Relaxed point defects in AgAlSi3O8 (P-1)

Each is one defect in a periodic cell, named by the atoms that it adds and removes. Nearby atoms may have rearranged, and its site needn't be the most stable one. Unless it was free, the lattice is the bulk crystal's, which may come from another functional.

O in place of one Ag atom (Ag7Al8O65Si24, charge -3), loosely relaxed in r2SCAN:
104
Lattice="8.495 -7.3299 -0.1816 9.5263 3.8124 -6.4604 1.1736 -0.0702 12.7608" pbc="T T T"
Al 10.529 2.245 -5.497
Si 14.816 -1.276 -5.273
O 9.003 1.562 -4.912
O 11.377 0.781 -4.523
O 6.726 2.598 -4.05
O 14.46 -2.157 -3.92
Si 14.058 -3.735 -3.708
Si 11.134 0.423 -3.011
O 10.717 -1.176 -2.817
O 9.936 1.241 -2.271
O 13.917 -3.984 -2.129
O 10.677 -3.63 -2.121
O 17.591 -3.612 -2.061
O 12.46 0.596 -2.08
O 5.184 0.523 -1.996
Ag 6.521 -1.421 -1.858
Ag 14.236 -0.936 -1.856
Si 10.533 -2.142 -1.514
Si 10.407 -5.072 -1.393
Si 9.119 2.202 -1.3
O 8.868 -5.21 -1.187
Al 5.929 1.878 -1.155
O 7.642 1.655 -1.014
O 9.182 -1.851 -0.72
O 16.211 -1.801 -0.707
O 11.813 -1.913 -0.527
O 4.437 -2.006 -0.249
O 11.252 -5.089 -0.001
O 9.926 2.276 0.115
O 5.361 1.895 0.508
O 6.638 -5.587 0.567
O 6.772 -1.527 0.802
O 13.981 -1.335 0.781
Si 12.51 -1.938 0.929
Al 8.488 -1.819 0.869
Si 12.476 -4.97 1.023
Al 15.674 -1.712 0.959
Si 5.282 -2.034 1.134
Si 11.208 2.429 1.068
O 12.566 -3.437 1.545
O 5.308 -3.55 1.719
O 9.093 -0.343 1.668
Ag 7.279 1.139 1.689
O 16.019 -3.151 1.878
O 9.012 -3.148 1.864
O 11.65 -1.038 1.946
O 2.005 -0.387 1.853
O 4.609 -1.025 2.201
O 10.928 1.442 2.339
O 12.24 -5.874 2.362
Si 10.447 -0.124 2.51
Si 3.306 -0.148 2.701
Si 8.766 -3.407 3.418
Si 15.943 -3.379 3.473
O 8.289 -4.929 3.735
O 7.047 2.342 3.848
O 7.553 -2.398 3.851
O 14.629 -2.599 4.044
O 10.292 -0.352 4.077
O 10.086 -3.126 4.334
O 17.252 -3.018 4.284
O 3.2 -0.367 4.303
O 14.045 -0.074 4.395
Ag 10.63 2.373 4.371
Ag 11.831 -4.733 4.502
O 6.794 -0.063 4.724
Si 8.069 -5.921 4.989
Si 6.788 -1.65 5.052
Al 10.742 -1.676 5.1
Si 13.964 -1.551 5.061
O 5.302 -2.195 5.245
Al 3.613 -1.824 5.155
Si 6.776 1.479 5.211
O 12.438 -2.002 5.313
O 13.848 -5.487 5.71
O 12.514 1.574 5.76
O 9.289 -5.717 6.044
O 7.995 1.786 6.219
O 10.707 3.378 6.286
O 7.58 -1.962 6.42
O 14.706 -1.541 6.499
O 10.126 -1.394 6.694
O 3.065 -1.79 6.822
O 11.498 -5.031 7.199
Al 13.195 -5.419 7.348
Si 10.056 -5.694 7.481
Si 8.715 -1.431 7.455
Si 8.631 1.491 7.703
Ag 12.216 -2.3 7.844
Ag 5.049 -2.595 8.067
O 8.149 -0.038 8.053
O 1.763 0.095 8.144
O 6.793 -4.126 8.225
O 13.886 -4.059 8.196
O 5.041 0.441 8.401
O 9.205 -4.981 8.63
O 8.817 -2.46 8.672
Si 8.113 -3.871 9.17
Si 4.96 0.173 9.983
O 4.584 -1.416 10.2
O 12.255 -6.269 10.415
O 7.772 -3.727 10.691
Si 4.377 -2.403 11.511
Al 8.801 -6.368 12.088

O in place of one Ag atom (Ag7Al8O65Si24, charge -2, atomic moments summing to 0.9 μB), loosely relaxed in r2SCAN:
104
Lattice="8.495 -7.3299 -0.1816 9.5263 3.8124 -6.4604 1.1736 -0.0702 12.7608" pbc="T T T"
O 15.946 -1.826 -6.136
Al 10.571 2.476 -5.507
Si 14.701 -1.299 -5.345
O 8.965 2.236 -4.86
O 11.195 0.912 -4.576
O 6.432 2.479 -4.246
O 14.413 -2.215 -4.004
Si 13.937 -3.764 -3.764
Si 11.187 0.514 -3.055
O 10.757 -1.072 -2.785
O 12.633 0.68 -2.311
O 13.936 -4.011 -2.182
O 10.131 1.365 -2.151
O 10.823 -3.532 -2.081
O 17.335 -3.69 -1.999
Ag 14.241 -0.922 -1.913
O 5.019 0.506 -1.897
Ag 7.028 -1.065 -1.841
Si 10.659 -2.043 -1.471
Si 10.542 -4.975 -1.334
O 7.598 1.373 -1.316
Si 9.021 2.12 -1.299
Al 5.912 1.843 -1.21
O 9.059 -4.902 -0.832
O 16.05 -1.772 -0.688
O 9.316 -1.795 -0.634
O 11.959 -1.765 -0.515
O 4.307 -2.093 -0.292
O 11.577 -5.109 -0.096
O 12.244 1.958 0.223
O 9.569 2.19 0.248
O 6.762 -1.659 0.533
O 5.623 2.022 0.518
Al 8.466 -1.881 0.891
Si 12.706 -4.899 1.009
Si 5.275 -2.086 1.007
Si 12.534 -1.836 1.003
Al 15.634 -1.663 1.016
O 13.969 -1.13 1.026
Si 10.955 2.35 1.077
O 12.676 -3.366 1.524
O 5.299 -3.577 1.663
O 2.18 -0.254 1.74
Ag 7.339 1.126 1.691
O 8.964 -0.439 1.821
O 15.976 -3.131 1.882
O 8.799 -3.192 1.958
O 11.512 -1.094 1.991
O 4.732 -1.003 2.082
O 12.46 -5.825 2.33
O 10.776 1.395 2.412
Si 10.34 -0.19 2.628
Si 3.475 -0.091 2.628
Si 8.609 -3.504 3.507
Si 16.027 -3.424 3.46
O 8.147 -5.048 3.724
O 7.121 2.316 3.858
O 17.489 -3.243 4.108
O 7.395 -2.591 4.122
O 14.869 -2.555 4.197
O 10.257 -0.444 4.202
O 3.321 -0.325 4.221
O 9.958 -3.246 4.379
O 13.866 -0.108 4.385
Ag 10.61 2.517 4.43
Ag 11.831 -4.836 4.46
O 6.803 -0.119 4.645
Si 7.889 -5.99 5.003
O 12.414 -2.207 5.138
Al 10.704 -1.853 5.136
Si 13.903 -1.6 5.055
Al 3.567 -1.778 5.154
Si 6.746 -1.63 5.232
Si 6.905 1.401 5.196
O 5.239 -2.056 5.591
O 12.336 1.671 5.678
O 9.129 -5.831 6.033
O 5.57 1.833 5.968
O 8.231 1.536 6.123
O 7.581 -1.722 6.619
O 14.477 -1.466 6.566
O 10.19 -1.715 6.824
O 11.544 -5.341 6.889
Si 10.072 -5.8 7.344
Al 13.233 -5.498 7.313
Si 8.812 -1.452 7.632
Si 8.711 1.581 7.693
Ag 12.119 -2.451 7.943
Ag 5.007 -2.527 8.064
O 6.931 -4.157 8.241
O 13.689 -4.075 8.247
O 1.578 0.024 8.155
O 8.661 0.032 8.239
O 5.023 0.393 8.433
O 9.504 -4.799 8.456
O 8.68 -2.401 8.964
Si 8.253 -4.011 9.166
Si 4.845 0.174 10.015
O 4.448 -1.425 10.177
O 12.108 -6.229 10.371
O 8.057 -4.43 10.672
Si 4.236 -2.422 11.475
Al 8.724 -5.866 11.755
O 1.371 -0.027 12.506

O in place of one Al atom (Ag8Al7O65Si24, charge +1), loosely relaxed in r2SCAN:
104
Lattice="8.495 -7.3299 -0.1816 9.5263 3.8124 -6.4604 1.1736 -0.0702 12.7608" pbc="T T T"
Al 10.822 2.086 -5.384
Si 14.814 -1.286 -5.317
O 11.259 0.665 -4.492
O 6.86 2.63 -4.258
O 14.596 -2.2 -3.982
Si 14.169 -3.783 -3.82
O 10.767 -1.318 -2.869
Si 11.115 0.295 -2.946
O 9.899 1.149 -2.271
O 14.035 -4.067 -2.249
O 10.412 -3.776 -2.054
O 12.46 0.547 -2.082
O 17.481 -3.737 -2.007
O 5.385 0.398 -2.006
Ag 14.224 -0.989 -1.88
Ag 7.217 -0.95 -1.793
Si 10.362 -2.229 -1.555
Si 10.453 -5.249 -1.37
Al 5.954 1.854 -1.168
Si 9.123 2.09 -1.225
O 8.97 -5.816 -1.1
O 8.935 -1.751 -1.004
O 7.65 1.48 -0.934
O 16.153 -1.812 -0.689
O 11.546 -2.026 -0.467
O 4.625 -2.121 -0.327
O 11.189 -5.159 0.083
O 9.896 2.2 0.192
O 6.596 -5.525 0.332
O 5.342 1.956 0.481
O 6.887 -1.545 0.776
O 13.783 -1.305 0.758
Al 15.498 -1.684 0.936
Si 12.299 -1.916 0.962
Si 12.469 -4.938 1.052
Si 5.281 -2.105 1.139
Si 11.157 2.428 1.18
O 8.08 -1.824 1.357
Ag 8.877 -5.834 1.466
O 12.472 -3.417 1.589
Ag 7.322 1.362 1.559
O 5.399 -3.577 1.748
O 8.49 -3.566 1.787
O 15.884 -3.136 1.816
O 11.375 -1.035 1.944
O 1.96 -0.33 1.921
O 4.55 -1.055 2.091
O 8.83 -0.011 2.076
O 12.281 -5.886 2.373
O 10.943 1.497 2.507
Si 3.345 -0.132 2.737
Si 10.343 -0.034 2.7
Si 8.586 -3.517 3.438
Si 15.894 -3.412 3.395
O 8.225 -5.095 3.722
O 6.973 2.336 3.757
O 7.448 -2.56 4.047
O 10.015 -3.171 4.112
O 17.321 -3.163 4.113
O 14.759 -2.512 4.118
O 3.231 -0.44 4.299
O 10.361 -0.356 4.271
Ag 11.866 -4.718 4.508
O 6.631 -0.114 4.511
O 13.876 -0.069 4.483
Ag 10.584 2.618 4.621
Si 7.996 -6.039 5.033
Al 10.715 -1.854 5.074
Si 6.715 -1.612 5.125
Si 13.908 -1.576 5.1
Si 6.727 1.396 5.075
Al 3.576 -1.869 5.227
O 12.427 -2.176 5.274
O 5.266 -2.215 5.438
O 13.866 -5.513 5.646
O 12.685 1.954 5.768
O 9.291 -5.819 5.974
O 8.009 1.586 6.04
O 7.54 -1.552 6.513
O 14.642 -1.477 6.549
O 10.135 -1.875 6.737
O 2.987 -1.779 6.875
O 11.57 -5.146 7.116
O 10.289 2.266 7.147
Al 13.28 -5.481 7.296
Si 10.088 -5.708 7.383
Si 8.832 1.658 7.434
Si 8.806 -1.375 7.496
Ag 12.157 -2.595 7.851
Ag 4.921 -2.604 7.995
O 8.93 0.145 8.038
O 13.967 -4.094 8.127
O 6.696 -4.122 8.229
O 1.665 0.129 8.21
O 9.282 -4.739 8.379
O 5.226 0.423 8.381
O 8.494 -2.262 8.844
Si 8.083 -3.857 9.03
Si 5.149 0.114 9.946
O 4.753 -1.469 10.135
O 7.987 -4.151 10.597
O 3.996 1.025 10.636
Al 8.422 -5.592 11.467
Si 4.477 -2.364 11.475

O in place of one Al atom (Ag8Al7O65Si24, charge -1), loosely relaxed in r2SCAN:
104
Lattice="8.495 -7.3299 -0.1816 9.5263 3.8124 -6.4604 1.1736 -0.0702 12.7608" pbc="T T T"
Al 10.807 2.095 -5.355
Si 14.723 -1.337 -5.333
O 11.227 0.65 -4.506
O 6.857 2.546 -4.193
O 14.633 -2.275 -4.006
Si 14.173 -3.833 -3.777
Si 11.144 0.301 -2.945
O 10.9 -1.313 -2.839
O 9.94 1.162 -2.265
O 14.029 -4.024 -2.197
O 17.66 -3.682 -2.068
O 12.511 0.618 -2.134
O 10.496 -3.748 -2.031
O 5.288 0.501 -1.973
Ag 14.163 -1.045 -1.896
Ag 7.069 -0.932 -1.716
Si 10.349 -2.187 -1.528
Si 10.437 -5.217 -1.362
O 8.908 -1.751 -1.152
Si 9.162 2.14 -1.247
O 8.935 -5.716 -1.077
Al 5.964 1.889 -1.112
O 7.667 1.647 -1.006
O 16.232 -1.821 -0.763
O 11.505 -1.967 -0.39
O 4.655 -2.141 -0.297
O 11.23 -5.201 0.059
O 9.921 2.219 0.18
O 6.513 -5.475 0.282
O 5.374 1.929 0.537
O 13.863 -1.397 0.644
O 7.836 -2.455 0.883
Al 15.57 -1.713 0.86
Si 12.485 -4.958 1.049
Si 12.363 -1.916 0.973
Si 5.195 -2.153 1.228
Si 11.176 2.428 1.172
O 6.746 -1.596 1.432
Ag 8.58 -6.13 1.471
O 12.478 -3.436 1.583
Ag 7.369 0.886 1.555
O 5.156 -3.663 1.778
O 8.241 -3.555 1.781
O 15.984 -3.124 1.776
O 1.865 -0.327 2.008
O 4.377 -1.108 2.122
O 11.684 -0.972 2.078
O 9.067 -0.277 2.16
O 12.236 -5.883 2.383
O 11.026 1.529 2.51
Si 10.49 -0.042 2.744
Si 3.262 -0.111 2.782
Si 15.937 -3.395 3.348
Si 8.572 -3.411 3.413
O 8.328 -5.014 3.687
O 6.956 2.394 3.779
O 10.027 -3.028 3.969
O 14.817 -2.423 4.018
O 17.345 -3.155 4.111
O 7.416 -2.55 4.086
O 3.189 -0.365 4.358
O 10.605 -0.233 4.358
Ag 11.892 -4.683 4.486
O 6.65 -0.062 4.478
O 13.851 -0.064 4.563
Ag 10.583 2.589 4.602
Si 8.094 -5.987 4.976
Al 10.773 -1.812 5.024
Si 13.904 -1.611 5.052
Si 6.715 -1.544 5.122
Si 6.74 1.439 5.07
O 12.452 -2.287 5.167
Al 3.582 -1.821 5.227
O 5.27 -2.127 5.449
O 13.881 -5.52 5.671
O 9.363 -5.721 5.944
O 8.014 1.614 6.056
O 14.563 -1.633 6.54
O 7.568 -1.463 6.484
O 10.161 -1.912 6.667
O 3.007 -1.775 6.867
O 11.596 -5.111 7.135
O 10.275 2.319 7.171
Al 13.288 -5.504 7.312
Si 10.118 -5.689 7.378
Si 8.842 1.644 7.449
Si 8.855 -1.387 7.45
Ag 12.133 -2.61 7.902
Ag 4.933 -2.606 8.014
O 9.028 0.127 7.992
O 6.727 -4.119 8.131
O 13.981 -4.15 8.171
O 1.69 0.142 8.167
O 9.296 -4.772 8.402
O 5.178 0.385 8.394
O 8.53 -2.296 8.751
Si 8.085 -3.852 8.98
Si 5.088 0.135 9.974
O 4.755 -1.464 10.184
O 7.918 -4.14 10.539
O 3.867 1.005 10.592
Al 8.396 -5.543 11.436
Si 4.49 -2.354 11.527
O 3.194 -1.806 12.288

O in place of one Al atom (Ag8Al7O65Si24, charge -3), loosely relaxed in r2SCAN:
104
Lattice="8.495 -7.3299 -0.1816 9.5263 3.8124 -6.4604 1.1736 -0.0702 12.7608" pbc="T T T"
Al 10.786 2.074 -5.4
Si 14.709 -1.237 -5.298
O 11.258 0.64 -4.554
O 6.85 2.59 -4.207
O 14.526 -2.247 -4.021
Si 14.142 -3.818 -3.806
Si 11.189 0.316 -2.987
O 10.97 -1.3 -2.862
O 9.97 1.193 -2.354
O 14.021 -4.041 -2.235
O 10.533 -3.719 -2.075
O 12.527 0.652 -2.143
O 17.642 -3.704 -1.965
O 5.196 0.529 -1.998
Ag 14.26 -0.953 -1.933
Ag 7.204 -1.085 -1.674
Si 10.499 -2.166 -1.508
Si 10.455 -5.202 -1.439
Si 9.177 2.08 -1.265
Al 5.98 1.86 -1.17
O 8.96 -5.667 -1.097
O 7.681 1.566 -1.109
O 9.162 -1.636 -0.949
O 16.033 -1.978 -0.673
O 11.803 -2.033 -0.513
O 4.401 -2.331 -0.253
O 11.361 -5.255 -0.088
O 9.975 2.052 0.154
O 6.497 -5.413 0.342
O 13.953 -5.24 0.301
O 6.223 -0.729 0.441
Si 12.534 -4.961 0.986
Si 12.341 -1.954 1.009
Al 15.525 -1.753 0.981
O 13.837 -1.339 0.962
Si 5.282 -2.067 1.114
O 6.923 -1.987 1.054
Si 11.217 2.344 1.146
Ag 9.238 -5.802 1.575
O 12.435 -3.476 1.604
Ag 7.324 1.057 1.576
O 5.13 -3.591 1.82
O 9.023 -3.662 1.872
O 16.059 -3.137 1.87
O 1.934 -0.373 1.94
O 11.398 -1.092 1.957
O 4.423 -1.216 2.218
O 12.318 -5.945 2.276
O 8.938 0.011 2.413
O 11.18 1.433 2.488
Si 3.337 -0.162 2.73
Si 10.436 -0.054 2.791
Si 8.704 -3.527 3.4
Si 15.965 -3.388 3.442
O 8.056 -4.981 3.871
O 7.571 -2.457 3.9
O 6.932 2.425 3.852
O 14.847 -2.38 4.044
O 17.359 -3.142 4.227
O 10.026 -3.246 4.336
O 3.214 -0.321 4.33
Ag 11.746 -4.847 4.448
O 10.668 -0.361 4.369
O 6.65 -0.069 4.488
O 13.698 -0.103 4.47
Ag 10.613 2.681 4.502
Si 6.817 -1.594 5.002
Si 7.938 -6.017 5.075
Al 10.803 -1.9 5.124
Si 13.888 -1.605 5.067
Si 6.703 1.416 5.091
O 12.487 -2.367 5.229
Al 3.665 -1.789 5.171
O 5.354 -2.181 5.342
O 13.813 -5.574 5.652
O 12.554 1.995 5.715
O 9.163 -5.731 6.098
O 7.957 1.6 6.093
O 7.658 -1.565 6.397
O 14.559 -1.554 6.537
O 10.253 -1.836 6.797
O 3.075 -1.715 6.817
O 11.536 -5.233 7.124
O 10.255 2.243 7.178
Al 13.238 -5.561 7.294
Si 10.054 -5.757 7.438
Si 8.858 -1.4 7.465
Si 8.81 1.636 7.466
Ag 12.233 -2.6 7.902
Ag 4.968 -2.621 7.99
O 8.908 0.114 8.027
O 6.783 -4.156 8.146
O 13.955 -4.208 8.141
O 1.607 0.051 8.179
O 5.157 0.317 8.349
O 9.354 -4.81 8.532
O 8.525 -2.317 8.765
Si 8.113 -3.878 9.028
Si 5.04 0.109 9.94
O 4.696 -1.488 10.165
O 12.267 -6.334 10.274
O 7.92 -4.127 10.589
Al 8.412 -5.501 11.545
Si 4.357 -2.405 11.484

O in place of one Al atom (Ag8Al7O65Si24, charge -2, atomic moments summing to 0.9 μB), loosely relaxed in r2SCAN:
104
Lattice="8.495 -7.3299 -0.1816 9.5263 3.8124 -6.4604 1.1736 -0.0702 12.7608" pbc="T T T"
Al 10.804 2.065 -5.391
Si 14.721 -1.264 -5.297
O 11.27 0.639 -4.528
O 6.857 2.598 -4.197
O 14.539 -2.245 -4.002
Si 14.139 -3.817 -3.805
Si 11.171 0.309 -2.965
O 10.879 -1.294 -2.844
O 9.968 1.197 -2.323
O 13.985 -4.059 -2.234
O 10.506 -3.73 -2.07
O 12.524 0.615 -2.13
O 17.62 -3.697 -1.973
O 5.261 0.473 -1.999
Ag 14.244 -0.978 -1.901
Ag 7.126 -1.053 -1.764
Si 10.395 -2.182 -1.515
Si 10.467 -5.217 -1.442
Si 9.165 2.098 -1.254
Al 5.978 1.863 -1.173
O 8.98 -5.718 -1.113
O 7.674 1.566 -1.085
O 8.991 -1.735 -1.017
O 16.028 -1.972 -0.667
O 11.65 -1.992 -0.475
O 4.535 -2.227 -0.321
O 11.379 -5.259 -0.092
O 9.94 2.086 0.177
O 6.509 -5.417 0.339
O 6.552 -0.717 0.395
O 5.471 2.013 0.508
O 13.796 -1.322 0.901
Si 12.537 -4.961 0.992
Si 12.296 -1.935 1.003
Al 15.491 -1.747 0.978
Si 5.296 -2.11 1.113
O 6.94 -1.987 1.055
Si 11.196 2.362 1.159
Ag 9.273 -5.8 1.597
O 12.458 -3.464 1.567
Ag 7.25 1.044 1.624
O 5.133 -3.595 1.803
O 9.056 -3.657 1.891
O 15.998 -3.149 1.861
O 1.979 -0.381 1.928
O 11.385 -1.089 2.001
O 4.532 -1.104 2.117
O 12.321 -5.917 2.302
O 8.889 -0.018 2.314
O 11.11 1.442 2.495
Si 3.375 -0.152 2.718
Si 10.378 -0.049 2.775
Si 8.712 -3.528 3.416
Si 15.955 -3.4 3.437
O 6.977 2.381 3.816
O 8.048 -4.976 3.874
O 7.569 -2.449 3.89
O 14.82 -2.439 4.076
O 17.355 -3.141 4.202
O 3.269 -0.373 4.301
O 10.015 -3.241 4.373
O 10.553 -0.346 4.36
Ag 11.76 -4.801 4.456
O 6.652 -0.079 4.497
O 13.781 -0.093 4.486
Ag 10.634 2.677 4.536
Si 6.814 -1.608 5.013
Si 7.931 -6.012 5.08
Al 10.772 -1.869 5.14
Si 13.893 -1.604 5.081
Si 6.717 1.411 5.092
O 12.462 -2.301 5.238
Al 3.66 -1.824 5.188
O 5.354 -2.205 5.346
O 13.826 -5.547 5.633
O 12.626 1.974 5.744
O 9.164 -5.743 6.095
O 7.966 1.604 6.097
O 7.649 -1.578 6.41
O 14.562 -1.554 6.553
O 10.242 -1.818 6.822
O 3.047 -1.725 6.824
O 11.545 -5.234 7.113
O 10.27 2.225 7.18
Al 13.25 -5.547 7.28
Si 10.059 -5.747 7.433
Si 8.842 -1.393 7.481
Si 8.814 1.639 7.475
Ag 12.221 -2.601 7.913
Ag 4.963 -2.625 7.976
O 13.959 -4.188 8.126
O 8.886 0.119 8.053
O 6.765 -4.169 8.169
O 1.613 0.067 8.196
O 5.205 0.338 8.338
O 9.356 -4.783 8.512
O 8.493 -2.302 8.793
Si 8.104 -3.883 9.033
Si 5.08 0.109 9.922
O 4.714 -1.482 10.142
O 3.839 1.012 10.457
O 7.935 -4.133 10.598
Al 8.428 -5.52 11.537
Si 4.419 -2.389 11.476

O in place of one Si atom (Ag8Al8O65Si23, charge -2), loosely relaxed in r2SCAN:
104
Lattice="8.495 -7.3299 -0.1816 9.5263 3.8124 -6.4604 1.1736 -0.0702 12.7608" pbc="T T T"
O 9.088 2.381 -5.376
Si 14.473 -1.236 -5.308
Al 10.796 2.04 -5.29
O 15.171 -4.647 -4.452
O 11.201 0.537 -4.519
O 14.369 -2.173 -3.994
Si 14.031 -3.738 -3.712
Si 11.125 0.2 -2.955
O 10.772 -1.412 -2.812
O 9.817 0.962 -2.356
O 14.068 -4.065 -2.151
O 12.443 0.558 -2.128
O 10.273 -3.793 -1.883
O 5.112 0.478 -1.914
Ag 7.009 -1.075 -1.796
O 9.113 3.393 -1.78
Si 10.454 -2.243 -1.439
Si 9.112 1.888 -1.254
Si 10.337 -5.27 -1.212
Al 5.934 1.815 -1.11
O 7.616 1.351 -0.974
O 8.865 -5.778 -0.784
O 9.119 -1.672 -0.736
O 11.736 -2.073 -0.482
O 16.334 -2.063 -0.541
O 4.476 -2.146 -0.375
O 11.299 -5.226 0.084
O 9.994 1.854 0.102
O 6.252 -5.33 0.289
O 5.415 1.91 0.562
O 6.825 -1.788 0.804
O 13.927 -1.274 0.785
Si 12.479 -1.925 0.947
Al 8.563 -1.751 0.931
Si 5.269 -2.081 1.041
Al 15.594 -1.714 0.955
Si 11.228 2.335 1.024
Si 12.535 -4.954 1.087
O 9.526 -3.153 1.414
O 12.62 -3.425 1.572
Ag 8.811 -5.963 1.66
O 5.016 -3.525 1.751
O 9.051 -0.33 1.842
Ag 7.274 1.133 1.775
O 11.614 -0.969 1.912
O 15.864 -3.08 1.991
O 4.662 -0.934 1.99
O 2.056 -0.446 1.992
O 12.283 -5.868 2.418
O 10.98 1.502 2.41
Si 10.473 -0.06 2.601
O 9.412 -3.633 2.795
Si 3.446 -0.145 2.75
O 7.756 -5.45 3.483
Si 15.782 -3.374 3.547
O 10.513 -3.101 3.599
Ag 6.19 -4.001 3.903
O 6.938 2.355 3.878
O 14.559 -2.556 4.244
O 10.311 -0.249 4.178
O 17.202 -3.177 4.311
O 3.445 -0.488 4.307
Ag 11.977 -4.615 4.533
O 13.699 -0.094 4.473
O 6.646 -0.05 4.616
O 8.262 -2.132 4.661
Ag 10.307 2.328 4.691
Si 7.984 -6.168 4.875
Al 10.114 -1.871 4.903
Si 13.581 -1.595 5.119
O 5.503 -2.293 5.202
O 12.075 -2.118 5.249
Al 3.753 -1.98 5.151
Si 6.772 1.434 5.211
Si 6.944 -1.513 5.286
O 9.395 -5.734 5.635
O 13.983 -5.431 5.849
O 12.519 1.907 5.807
O 8.134 1.551 6.098
O 14.268 -1.5 6.607
O 9.901 -1.728 6.685
O 3.121 -1.824 6.797
O 7.225 -1.299 6.9
O 11.544 -5.14 7
Si 10.055 -5.727 7.113
Al 13.206 -5.446 7.405
Si 8.688 -1.285 7.627
Si 8.801 1.695 7.588
Ag 11.97 -2.485 7.723
O 1.585 0.083 7.88
Ag 5.009 -2.573 8.044
O 9.253 -4.812 8.175
O 6.75 -4.106 8.233
O 8.884 0.204 8.251
O 13.769 -4.109 8.366
O 5.012 0.419 8.461
O 8.596 -2.315 8.896
Si 8.168 -3.912 8.977
Si 4.914 0.137 10.029
O 4.546 -1.461 10.17
O 12.162 -6.356 10.476
O 8.151 -4.233 10.538
Si 4.303 -2.395 11.487
Al 8.338 -5.589 11.598

O in place of one Si atom (Ag8Al8O65Si23, charge -4), loosely relaxed in r2SCAN:
104
Lattice="8.495 -7.3299 -0.1816 9.5263 3.8124 -6.4604 1.1736 -0.0702 12.7608" pbc="T T T"
O 9.114 2.319 -5.474
Si 14.433 -1.247 -5.249
Al 10.808 1.989 -5.228
O 11.164 0.481 -4.447
O 6.838 2.702 -4.151
O 14.403 -2.185 -3.944
Si 14.1 -3.759 -3.694
Si 11.019 0.148 -2.874
O 10.62 -1.426 -2.725
O 9.752 1.066 -2.39
O 10.426 -3.805 -2.222
O 14.043 -4.078 -2.132
O 12.327 0.517 -2.028
O 5.092 0.476 -1.875
Ag 7.055 -1.033 -1.689
O 9.057 3.44 -1.64
Si 10.233 -2.379 -1.329
Si 9.075 1.908 -1.21
Si 10.183 -5.029 -1.116
Al 5.896 1.816 -1.07
O 8.794 -5.924 -0.931
O 7.58 1.395 -0.911
O 9.092 -1.32 -0.721
O 16.411 -1.886 -0.516
O 4.626 -2.218 -0.4
O 11.605 -2.101 -0.432
O 9.415 -3.571 -0.163
O 11.279 -5.274 0.128
O 9.991 1.829 0.122
O 6.207 -5.276 0.322
O 5.409 1.899 0.61
O 13.891 -1.318 0.687
Al 8.796 -2.109 0.921
Si 12.437 -1.936 0.928
Al 15.558 -1.672 0.945
O 6.951 -2.04 0.951
Si 12.513 -4.968 1.11
Si 5.356 -2.15 1.059
Si 11.205 2.309 1.06
O 12.592 -3.433 1.593
Ag 9.207 -5.583 1.703
Ag 7.261 0.804 1.709
O 4.931 -3.532 1.815
O 9.11 -0.517 1.847
O 4.743 -0.916 1.913
O 15.794 -3.042 1.997
O 11.694 -0.939 1.969
O 2.097 -0.506 2.042
O 9.513 -3.203 2.301
O 10.93 1.488 2.449
O 12.298 -5.9 2.451
Si 10.466 -0.112 2.639
Si 3.508 -0.196 2.744
Ag 7.087 -3.489 3.127
O 7.966 -5.454 3.486
Si 15.716 -3.385 3.547
O 10.394 -2.952 3.473
O 6.889 2.338 3.879
O 10.29 -0.239 4.222
O 17.11 -3.133 4.323
O 14.477 -2.607 4.271
O 3.54 -0.58 4.287
Ag 11.745 -4.576 4.481
O 13.713 -0.128 4.54
O 6.657 -0.082 4.634
Ag 10.782 2.839 4.593
O 8.199 -2.187 4.723
Si 8.031 -6.104 4.913
Al 10.073 -1.859 4.892
Al 3.743 -2.066 5.18
Si 13.536 -1.636 5.171
Si 6.699 1.42 5.213
O 5.482 -2.353 5.272
O 12.028 -2.164 5.279
Si 6.878 -1.545 5.341
O 9.469 -5.735 5.684
O 13.836 -5.548 5.798
O 12.648 1.866 5.919
O 7.987 1.609 6.183
O 9.858 -1.768 6.684
O 14.233 -1.547 6.659
O 3.104 -1.815 6.83
O 7.198 -1.286 6.937
O 11.511 -5.097 7.146
Si 10.039 -5.729 7.2
Al 13.187 -5.477 7.419
Si 8.673 -1.294 7.64
Si 8.818 1.699 7.582
Ag 11.899 -2.552 7.924
O 1.562 0.064 7.935
Ag 5.009 -2.464 8.078
O 9.142 -4.847 8.21
O 8.893 0.197 8.232
O 13.92 -4.157 8.26
O 6.661 -4.072 8.293
O 4.919 0.424 8.554
O 8.559 -2.318 8.907
Si 8.096 -3.899 9.016
Si 4.824 0.192 10.146
O 4.536 -1.451 10.246
O 12.117 -6.324 10.64
O 8.081 -4.2 10.575
Si 4.388 -2.428 11.541
Al 8.282 -5.566 11.626
